Relaxed structures: amorphous Ge31Se36S33

A learned potential made each cell by melting and quenching, and DFT then relaxed it at 0 K.

A cell of the glass, with its volume free (31 Ge, 33 S and 36 Se atoms), relaxed in r2SCAN+rVV10:
100
Lattice="14.4501 0 0 0 14.4501 0 0 0 14.4501" pbc="T T T"
Ge 6.785 14.041 0.433
S 12.254 11.235 0.655
Se 2.897 0.878 0.889
S 9.152 5.353 0.922
Se 7.907 8.711 0.921
S 8.603 12.826 0.875
Ge 10.265 3.412 1.073
Se 1.217 9.26 1.268
Ge 2.466 7.246 1.369
Ge 5.651 9.232 1.485
Ge 4.708 2.129 1.647
Se 1.039 12.911 1.836
S 12.281 3.672 2.085
S 6.478 0.892 2.218
Se 1.257 5.378 2.174
Ge 13.279 12.295 2.344
Se 4.507 7.453 2.587
Se 9.307 2.083 2.826
S 12.494 7.352 2.844
Ge 7.98 11.819 2.762
Se 5.71 11.12 2.916
S 12.149 14.134 2.907
Se 0.659 2.216 3.354
S 4.108 3.371 3.398
S 9.556 10.371 3.419
Ge 0.948 9.78 3.57
Ge 14.385 6.556 3.73
Ge 11.079 3.185 3.918
Se 13.278 10.7 4.072
Ge 1.788 13.005 4.108
Se 3.771 14.25 4.221
Ge 13.553 0.715 4.355
Ge 2.754 1.933 4.475
S 2.588 10.976 4.509
S 8.062 13.097 4.609
Se 9.84 5.102 4.673
Ge 11.665 6.561 4.772
S 1.175 8.02 4.864
S 13.466 5.353 5.37
Ge 9.131 11.296 5.442
Se 4.633 5.793 5.608
Se 12.1 2.014 5.703
Se 6.61 2.516 5.823
Se 0.255 13.709 5.801
S 11.296 8.457 5.918
S 2.781 2.566 6.615
Ge 4.735 3.684 6.715
Se 7.819 9.751 6.718
Se 11.025 12.01 6.665
S 6.238 13.206 7.195
S 9.236 1.016 7.318
Ge 9.589 8.26 7.359
Ge 7.015 0.847 7.451
S 1.704 6.324 7.548
Se 8.923 6.03 7.686
Ge 3.923 6.348 7.805
Se 2.962 11.388 7.912
Ge 10.25 13.668 8.201
Se 4.836 8.472 8.394
S 2.816 13.535 8.443
S 4.754 4.493 8.81
Ge 5.004 13.751 8.974
Se 12.443 14.198 8.974
S 5.855 1.365 9.296
S 10.572 8.949 9.263
Ge 0.8 6.729 9.538
Se 12.941 6.078 9.611
Se 7.815 6.352 9.791
Se 0.291 9.004 10.031
Ge 2.256 10.336 9.983
Se 9.3 13.065 10.296
Se 4.059 8.818 10.577
S 2.05 5.361 10.753
Ge 9.222 8.027 10.759
Se 5.502 12.38 10.808
Ge 11.611 13.092 10.905
Se 1.71 12.346 11.189
S 13.021 4.796 11.404
Se 7.916 9.86 11.51
S 12.173 10.99 11.459
S 3.561 1.025 11.723
Se 9.095 3.626 12.021
Ge 5.196 14.077 12.413
S 10.354 7.307 12.575
Se 6.688 6.306 12.656
S 12.546 14.074 12.695
Ge 1.285 5.415 12.846
S 7.099 0.686 12.971
S 13.572 5.998 12.977
Ge 8.938 5.678 13.175
Ge 6.905 8.62 13.219
Ge 13.164 11.971 13.198
Se 1.043 11.483 13.261
Se 10.713 2.563 13.361
S 1.175 3.263 13.444
Ge 3.19 2.331 13.523
S 2.828 6.815 13.646
Se 4.781 9.519 13.732
Se 5.002 3.655 14.3
S 5.001 12.862 14.28

A cell of the glass, with its volume free (31 Ge, 33 S and 36 Se atoms), relaxed in r2SCAN+rVV10:
100
Lattice="14.5096 0 0 0 14.5096 0 0 0 14.5096" pbc="T T T"
Ge 0.277 13.454 0.075
Ge 6.233 14.313 0.311
Ge 7.021 7.153 0.674
Se 11.618 14.373 0.811
Se 0.07 7.191 1.069
Ge 3.486 7.328 1.127
Se 6.52 4.888 1.203
S 8.945 8.13 1.241
Se 1.682 8.882 1.247
Ge 9.444 0.045 1.643
Se 5.387 8.638 1.552
Se 2.459 1.524 2.142
Se 3.275 11.943 2.308
S 8.888 12.513 2.293
S 14.483 13.331 2.272
S 5.811 0.062 2.485
S 14.215 4.139 2.706
Se 3.186 5.657 2.797
S 9.84 5.062 2.866
Ge 0.859 6.038 2.987
Ge 2.055 13.84 3.026
S 9.92 1.651 3.098
Ge 7.657 4.857 3.294
Ge 9.302 7.224 3.283
Ge 7.082 13.026 3.469
Ge 0.952 2.58 3.688
S 6.4 11.013 4.107
S 7.349 6.831 4.312
Se 10.735 8.71 4.37
Ge 4.167 11.205 4.407
Se 13.792 1.105 4.578
Se 6.707 3.124 4.594
Se 3.807 8.843 4.644
Ge 8.476 1.563 4.792
Se 0.219 6.93 5.101
S 2.234 3.374 5.349
S 7.64 14.075 5.342
Se 1.893 13.939 5.392
S 0.959 10.8 5.538
Ge 1.704 8.684 5.751
Se 4.006 13.029 5.908
Se 13.178 2.692 6.22
Se 10.509 5.344 6.23
S 9.903 1.977 6.446
Ge 10.779 7.58 6.509
Ge 0.829 3.065 7.079
Se 0.331 11.468 7.543
Se 12.807 8.267 7.638
Se 6.541 1.157 7.918
S 9.124 13.112 7.903
Se 2.13 8.124 8.026
S 9.373 8.669 7.973
Ge 8.889 0.885 8.112
S 1.469 1.293 8.28
Se 4.186 3.922 8.392
S 7.721 4.775 8.404
S 0.778 4.88 8.377
Se 11.472 5.326 8.947
Ge 1.802 10.248 8.955
Ge 6.324 3.192 9.081
Ge 11.199 9.128 9.152
S 3.694 11.332 9.464
Se 11.721 11.47 9.507
Ge 3.018 2.227 9.584
Ge 9.479 4.246 9.684
S 9.673 12.298 9.686
Se 9.679 1.896 10.076
S 4.012 0.329 10.167
Se 4.666 7.552 10.218
Se 13.042 2.645 10.497
Ge 0.403 4.108 10.474
S 0.329 13.637 10.481
Se 7.077 10.497 10.672
Ge 4.782 9.874 10.764
Se 0.48 9.806 10.905
Ge 11.29 6.114 11.244
S 6.275 3.058 11.334
S 11.21 8.385 11.28
S 7.337 14.166 11.258
S 2.169 3.137 11.434
Ge 5.549 0.981 11.639
S 0.069 6.018 11.629
S 11.544 14.386 11.556
Ge 13.656 0.665 11.685
S 9.36 5.047 11.772
Ge 0.494 11.933 11.887
Ge 7.344 12.193 12.313
Ge 4.826 7.582 12.589
S 4.067 9.691 12.866
Se 12.895 5.543 12.954
S 7.002 7.31 12.962
Se 9.577 11.48 13.04
Ge 11.195 13.163 13.33
Se 13.25 11.763 13.647
Se 2.133 12.399 13.565
S 3.547 6.165 13.711
S 14.45 0.998 13.76
Se 4.561 1.104 13.79
Se 5.941 12.044 14.201
Se 8.296 0.82 14.267

A cell of the glass, with its volume free (31 Ge, 33 S and 36 Se atoms), relaxed in r2SCAN+rVV10:
100
Lattice="14.3589 0 0 0 14.3589 0 0 0 14.3589" pbc="T T T"
Ge 1.162 5.465 0.234
S 6.527 1.962 0.32
S 3.338 5.001 0.347
Ge 9.646 12.087 0.345
Se 4.371 8.754 0.394
S 2.771 1.254 0.613
S 0.68 7.598 0.618
Se 12.94 0.522 0.827
Se 11.791 5.94 0.794
Ge 8.219 0.713 1.046
S 4.404 12.627 1.083
Se 8.837 8.383 1.195
Ge 3.312 10.702 1.292
Ge 2.644 3.207 1.543
Ge 6.448 11.959 1.615
Se 0.379 3.969 1.866
Ge 11.929 10.792 1.879
S 7.244 4.876 2.19
Se 9.79 1.92 2.341
Ge 10.657 7.372 2.302
S 10.142 11.962 2.531
S 13.873 11.551 2.599
S 7.458 13.677 2.611
Ge 13.802 13.782 2.716
S 12.173 8.858 2.971
Se 6.485 10.234 3.231
S 2.709 10.344 3.447
S 1.6 14.006 3.384
Se 4.011 2.818 3.476
Ge 8.598 3.621 3.468
Ge 5.681 4.472 3.742
S 10.503 4.587 4.215
S 4.914 6.541 4.182
S 10.026 6.554 4.337
Ge 4.597 10.996 4.436
S 12.87 0.163 4.643
Se 4.55 13.309 4.962
Se 7.078 3.316 5.283
Ge 0.581 14.032 5.367
Se 1.842 4.554 5.469
Ge 3.635 6.047 5.916
S 13.061 6.441 5.91
Se 6.526 13.287 6.236
S 4.707 9.971 6.433
S 0.617 12.061 6.45
Se 1.901 1.236 6.493
S 7.463 7.134 6.55
Ge 0.764 6.246 6.632
Se 2.391 7.933 6.728
Se 8.442 10.386 6.878
Se 13.162 2.879 7.168
Ge 6.269 11.223 7.435
S 4.673 4.893 7.504
S 8.662 8.347 7.688
Se 9.435 2.309 8.012
Se 12.129 9.076 7.957
Ge 12.431 6.771 8.053
Ge 6.256 6.273 8.238
Ge 0.541 1.713 8.341
Se 11.645 12.219 8.281
Ge 14.043 12.486 8.424
S 10.682 5.579 8.626
Ge 11.407 3.431 8.684
Se 4.84 0.75 8.827
Se 0.026 5.8 9.105
S 8.333 13.546 9.463
S 0.124 14.315 9.617
Se 1.911 3.087 9.682
Se 7.518 4.925 9.692
Se 5.604 11.318 9.721
Se 5.526 7.906 9.8
Se 0.62 10.801 9.845
Ge 6.164 13.59 10.05
Ge 9.215 1.132 10.066
Ge 12.861 9.781 10.11
Se 11.335 11.572 10.521
Ge 3.45 1.499 10.627
S 11.324 0.704 10.693
Se 11.887 2.82 10.948
Ge 7.108 6.743 11.145
Ge 0.258 6.887 11.348
Se 2.376 7.918 11.491
S 8.413 2.384 11.748
S 12.806 8.174 11.667
S 8.926 7.923 11.751
Se 4.677 3.121 11.876
S 2.556 14.32 11.885
S 6.033 13.848 12.247
Ge 6.419 1.657 12.474
Se 0.145 4.827 12.508
Ge 1.246 1.476 13.169
Se 6.473 6.012 13.312
S 14.19 13.986 13.621
Ge 8.646 6.885 13.73
Ge 2.217 8.667 13.748
Se 11.53 10.915 13.878
S 9.547 14.162 13.86
Se 1.516 10.89 14.095
Se 7.563 11.12 14.071
Se 9.915 4.925 14.189

A cell of the glass, with its volume free (31 Ge, 33 S and 36 Se atoms), relaxed in r2SCAN+rVV10:
100
Lattice="14.245 0 0 0 14.245 0 0 0 14.245" pbc="T T T"
Se 10.312 12.228 0.021
S 5.991 2.059 0.31
S 6.343 5.667 0.649
S 6.136 11.526 0.649
Se 13.31 4.638 0.705
S 4.253 8.341 0.735
Ge 10.273 8.561 0.712
Se 9.41 3.237 0.761
Ge 4.175 12.784 1.132
S 2.263 11.345 1.2
Se 12.112 12.89 1.431
Se 3.108 4.284 1.563
S 8.247 8.637 1.648
Ge 2.856 9.466 2.122
S 8.803 0.051 2.239
S 11.943 8.578 2.165
S 2.011 0.653 2.545
Se 1.194 7.767 2.486
Ge 11.822 4.543 2.617
Ge 9.479 2.082 2.839
S 9.848 5.661 2.835
Ge 10.463 13.081 3.105
S 11.693 2.38 3.169
Ge 2.641 2.683 3.259
S 9.603 11.059 3.418
S 4.781 12.609 3.398
Ge 11.192 7.177 3.768
Ge 3.494 14.214 4.122
S 12.911 5.792 4.152
Se 4.613 2.066 4.426
Ge 2.48 7.428 4.449
Se 3.605 9.504 4.428
Se 0.797 3.341 4.619
Se 3.978 5.528 4.565
Se 8.429 2.544 4.953
Se 11.182 13.988 5.156
S 7.095 9.588 5.268
Ge 8.551 11.334 5.342
Se 0.287 13.24 5.372
S 7.36 13.201 5.445
Se 10.73 8.582 5.672
Ge 9.01 0.419 5.867
Ge 2.172 4.751 5.937
Se 14.095 11.043 6.075
S 8.146 5.99 6.201
Se 2.375 13.872 6.216
S 1.324 6.821 6.299
Ge 8.467 8.182 6.313
Se 9.965 11.148 7.259
Se 5.733 1.189 7.621
Se 2.821 3.297 7.754
Se 13.242 3.291 7.794
Ge 4.894 8.244 7.76
S 9.237 0.603 8.083
Ge 9.313 5.757 8.125
S 11.393 6.574 8.168
Ge 13.664 11.69 8.303
Se 6.564 3.256 8.392
S 12.704 13.717 8.424
S 4.743 6.104 8.528
Se 7.678 8.637 8.635
Ge 8.934 12.723 8.706
S 9.75 3.698 8.783
Ge 0.932 3.687 9.095
Ge 11.795 4.585 9.125
Se 2.646 8.931 9.173
Se 6.703 11.99 9.153
S 1.3 11.856 9.542
S 0.891 5.878 9.553
S 12.627 10.17 9.579
Ge 5.837 14.139 9.64
S 8.038 6.729 9.703
Ge 2.981 6.618 9.761
Se 3.579 0.017 10.279
Ge 11.879 13.633 10.504
Ge 6.559 2.872 10.745
S 9.937 12.497 10.675
Se 0.895 2.24 10.999
Ge 14.129 10.994 11.048
S 7.178 0.786 11.162
Se 11.133 1.521 11.175
S 4.515 3.442 11.432
Se 12.319 5.027 11.39
Ge 2.787 9.057 11.603
Ge 12.991 2.824 11.903
Se 8.175 4.15 11.897
Se 3.491 6.85 12.072
S 4.093 10.765 12.07
Se 13.309 12.87 12.234
Se 6.895 8.661 12.456
Se 0.593 9.279 12.485
Se 3.712 14.087 12.653
Ge 4.185 2.139 13.219
Se 10.884 10.185 13.333
Se 9.938 6.678 13.502
Ge 5.325 9.877 13.752
S 13.055 2.582 14.147
S 2.357 3.107 14.114
Ge 7.287 3.813 14.111
Ge 7.741 7.28 14.172

A cell of the glass, with its volume free (31 Ge, 33 S and 36 Se atoms), relaxed in r2SCAN+rVV10:
100
Lattice="14.5354 0 0 0 14.5354 0 0 0 14.5354" pbc="T T T"
Ge 10.018 8.271 0.122
S 1.419 9.184 0.175
S 8.943 2.722 0.371
S 10.672 12.433 0.497
Ge 0.92 7.006 0.619
Se 5.259 2.311 1.026
Ge 7.083 3.858 1.019
Ge 11.732 10.52 1.003
Se 2.71 5.703 1.266
Ge 0.422 9.521 2.143
S 13.485 11.193 2.142
Ge 9.836 3.461 2.285
Se 11.817 4.818 2.262
Se 10.2 9.225 2.283
S 14.084 7.486 2.356
Se 6.012 0.924 2.749
S 0.259 2.552 2.949
Ge 3.388 7.539 2.889
Se 11.112 1.477 3.236
Se 7.914 4.526 3.151
S 5.401 6.347 3.27
S 2.595 14.533 3.373
Ge 12.83 3.243 3.674
Se 6.33 8.263 3.909
Se 1.812 10.451 3.872
S 13.655 13.857 3.915
Se 3.514 3.699 4.006
Ge 4.158 1.435 4.15
Ge 0.744 0.817 4.299
S 2.23 6.847 4.876
S 13.562 8.96 5.301
Se 8.029 7.63 5.389
Ge 1.272 8.724 5.434
Ge 10.298 1.357 5.556
Se 8.409 14.517 5.616
Se 11.161 11.752 5.741
S 13.333 3.802 5.764
S 9.636 3.464 5.878
Ge 12.818 13.425 5.939
S 11.13 6.616 6.059
Ge 4.406 3.694 6.205
Se 3.49 12.552 6.28
Se 4.806 1.346 6.424
S 6.488 4.421 6.399
Se 1.029 1.286 6.598
Ge 11.427 4.519 6.723
S 12.003 0.791 6.851
Ge 12.882 7.684 6.984
Ge 9.397 12.772 6.963
Ge 6.854 6.488 7.112
Se 7.875 10.992 7.101
S 14.222 12.39 7.297
Ge 1.575 13.586 7.258
S 1.878 9.424 7.518
S 14.493 6.299 7.629
Se 2.796 4.539 7.694
S 5.067 7.608 7.77
Ge 4.171 12.685 8.568
S 8.527 6.427 8.666
Se 7.769 2.436 8.84
Se 12.327 9.206 8.76
Ge 1.035 7.853 8.859
S 9.746 13.913 8.855
Se 11.378 4.103 9.045
Ge 4.087 6.009 8.987
Se 6.132 13.939 9.091
Ge 6.914 11.715 9.163
Ge 9.017 4.38 9.413
S 4.919 10.717 9.351
S 2.254 13.483 9.394
S 4.028 1.94 9.651
Se 0.821 2.22 9.924
Ge 5.921 2.986 10.223
S 2.549 7.011 10.277
S 5.603 5.218 10.436
Se 13.885 8.544 10.388
Se 13.884 0.478 10.541
S 14.463 4.114 10.573
Ge 9.737 12.801 10.797
S 8.225 11.159 10.875
Se 11.896 12.046 11.374
Se 9.087 3.96 11.764
Se 8.105 7.839 11.787
Ge 3.65 1.964 11.896
Se 5.992 2.088 12.417
Se 8.99 14.445 12.356
Ge 0.313 0.5 12.723
Ge 0.63 4.081 12.706
Se 2.647 0.03 12.815
Se 11.064 0.871 12.912
Se 2.983 4.021 12.871
Ge 8.355 5.83 13.004
Se 14.132 6.093 13.398
Ge 11.969 13.282 13.429
Se 12.025 9.091 13.684
S 14.195 2.361 13.793
Se 7.977 9.067 13.793
S 14.109 13.383 14.056
S 6.472 5.489 14.168
S 10.103 6.071 14.399

A cell of the glass, with its volume free (31 Ge, 33 S and 36 Se atoms), relaxed in r2SCAN+rVV10:
100
Lattice="14.315 0 0 0 14.315 0 0 0 14.315" pbc="T T T"
S 12.489 3.389 0.2
Se 6.7 8.042 0.249
Se 3.044 5.227 0.465
Ge 6.224 13.891 0.527
Ge 9.556 1.259 0.82
Se 1.126 13.193 0.787
Ge 7.482 11.257 0.86
S 11.191 14.054 0.956
S 4.331 0.656 1.089
Ge 6.969 5.999 1.39
Ge 10.605 10.528 1.911
Se 12.984 10.71 1.853
Se 8.995 4.941 2.016
S 9.903 8.423 2.033
Se 6.455 9.519 2.06
Ge 3.052 13.476 2.142
S 7.255 12.983 2.253
S 12.489 6.306 2.829
Se 9.04 1.393 3.126
Se 0.751 3.321 3.082
Se 5.397 6.388 3.104
S 1.533 5.381 3.204
Ge 10.702 13.943 3.153
Se 3.841 11.637 3.431
Se 9.766 11.784 3.731
Ge 11.018 7.681 3.787
S 4.586 2.776 3.899
S 0.962 8.556 3.916
Ge 13.588 10.032 4.094
Ge 14.227 6.606 4.175
Se 2.152 0.131 4.301
Ge 9.172 4.865 4.368
Ge 2.481 2.573 4.526
Se 12.449 0.152 4.572
Se 11.012 3.411 4.674
Ge 5.486 4.677 4.711
S 11.828 9.195 5.175
S 9.588 6.829 5.283
Ge 3.974 13.092 5.371
S 0.054 11.55 5.464
Se 6.09 14.167 5.498
Se 7.477 3.845 5.654
Ge 12.19 12.352 5.931
S 4.274 5.779 6.199
Se 13.722 6.256 6.429
Ge 12.079 4.517 6.472
S 1.848 3.036 6.583
S 5.897 10.799 6.72
Se 9.157 11.972 7.092
S 3.182 12.18 7.305
Ge 6.913 12.729 7.258
S 13.055 2.78 7.485
Ge 3.511 4.186 7.547
Se 9.277 1.289 7.69
Se 1.451 13.461 7.91
Se 8.095 7.984 7.974
S 4.874 2.531 8.202
S 10.758 5.126 8.215
Se 12.638 13.289 8.233
Ge 6.318 9.436 8.486
Ge 10.337 13.588 8.452
S 4.282 8.558 8.692
Se 2.491 5.464 9.244
Se 6.006 13.76 9.223
Ge 12.12 3.711 9.272
S 6.383 5.551 9.521
Se 11.037 10.041 9.465
Ge 7.981 0.718 9.595
Ge 4.471 6.65 9.845
Ge 8.934 9.039 9.935
Ge 5.72 3.491 10.043
Se 1.208 1.942 10.163
S 7.195 10.43 10.281
Ge 1.59 13.941 10.296
S 0.069 8.414 10.58
Se 11.572 1.897 10.67
S 7.678 2.639 10.683
Se 9.458 13.523 10.678
Se 13.597 4.846 10.806
Ge 12.237 8.824 11.104
Ge 13.681 2.573 11.53
S 0.053 12.831 11.527
Se 11.006 6.824 11.576
Se 3.497 13.333 11.607
Se 4.157 3.271 11.804
S 9.09 7.912 11.85
S 4.369 7.205 11.998
Ge 0.345 9.023 12.732
S 12.672 10.053 12.945
Ge 1.76 12.341 12.905
Ge 4.622 5.23 13.039
S 2.221 10.162 13.165
Se 6.013 11.985 13.431
S 1.212 5.469 13.544
Se 7.634 1.1 13.718
S 13.764 2.005 13.699
Se 10.423 3.067 13.832
S 6.556 4.62 13.995
Se 0.113 7.207 14.285
S 9.524 11.011 14.3
